Relaxed structures from a DFT study of the aqueous cleavage of the Si-O bond of Si(OH)3-OSi(OH)3 (a cluster model of SiO2) by H2PO4⁻; 3 further explicit waters

They can include metastable forms and fragments. Learned potentials proposed many of the starting structures.

The reactants' complex (14 H, 14 O, 1 P and 2 Si atoms, charge -1, singlet), relaxed in B3LYP-D4 in a continuum of water:
31
pbc="F F F"
O 0.229 -1.379 1.321
Si -0.834 -1.728 0.123
O -0.509 -3.227 -0.426
O -2.38 -1.74 0.62
O -0.652 -0.642 -1.088
Si 0.039 0.666 -1.75
O 0.262 0.283 -3.324
O -0.902 1.987 -1.642
O 1.45 1.004 -0.974
O -0.063 0.884 2.638
P -0.146 2.204 1.931
O 1.225 2.561 1.194
O -1.292 2.382 0.961
O -0.2 3.323 3.077
O 1.905 -3.184 -1.749
O -3.397 0.69 1.05
O 2.7 -1.124 -0.004
H 0.119 -0.518 1.824
H 0.342 -3.33 -0.915
H -2.799 -0.853 0.808
H 0.667 0.939 -3.911
H -1.105 2.255 -0.703
H 1.979 -1.287 0.643
H 1.376 2.019 0.368
H -0.369 4.222 2.747
H 1.786 -2.889 -2.666
H 2.427 -3.999 -1.813
H -2.635 1.328 1.064
H -3.815 0.776 1.92
H 2.005 0.225 -0.668
H 2.589 -1.85 -0.656

The products' complex (14 H, 14 O, 1 P and 2 Si atoms, charge -1, singlet), relaxed in B3LYP-D4 in a continuum of water:
31
pbc="F F F"
O -0.766 2.83 -0.779
Si -1.741 2.249 0.4
O -0.978 1.826 1.772
O -2.739 3.46 0.869
O -2.54 0.965 -0.244
Si 0.101 -0.668 -1.881
O 0.839 0.776 -1.666
O 0.684 -1.521 -3.143
O -1.455 -0.421 -2.258
O 0.283 -1.575 -0.524
P 0.34 -1.607 1.078
O 1.543 -2.602 1.359
O -0.911 -2.234 1.609
O 0.679 -0.218 1.571
O -3.264 -0.977 1.372
O 3.82 -1.689 0.371
O 2.717 0.825 0.22
H -0.156 2.176 -1.194
H -0.368 1.035 1.726
H -3.278 3.903 0.198
H 1.615 0.848 -1.043
H 1.605 -1.821 -3.132
H -1.967 0.108 -1.591
H 2.428 -2.29 0.991
H -2.409 -1.479 1.465
H -3.88 -1.593 0.947
H -2.87 0.245 0.376
H 3.579 -0.74 0.246
H 3.975 -2.031 -0.523
H 3.093 1.662 0.529
H 2.019 0.557 0.878

An intermediate (14 H, 14 O, 1 P and 2 Si atoms, charge -1, singlet), relaxed in B3LYP-D4 in a continuum of water:
31
pbc="F F F"
O -2.224 2.781 0.058
Si -0.782 2.072 -0.195
O -0.374 2.27 -1.764
O 0.357 2.764 0.788
O -0.795 0.533 0.268
Si -0.655 -1.077 -0.116
O -0.17 -1.424 -1.704
O -0.789 -2.256 1.048
O -2.363 -1.173 -0.502
O 1.169 -0.997 0.227
P 2.348 -0.292 0.88
O 1.856 0.831 1.889
O 3.258 -1.201 1.637
O 3.121 0.473 -0.277
O 1.5 -3.228 2.39
O -4.077 0.845 -0.118
O 1.595 0.492 -2.44
H -2.997 2.151 0.01
H 0.384 1.733 -2.102
H 0.744 3.622 0.559
H -0.929 -1.518 -2.298
H 0.042 -2.537 1.491
H -2.729 -2.068 -0.495
H 1.339 1.584 1.491
H 2.608 0.51 -1.141
H 1.38 -3.203 3.351
H 2.198 -2.556 2.203
H -3.473 0.055 -0.223
H -4.54 0.7 0.721
H 1.013 -0.304 -2.311
H 1.984 0.418 -3.325
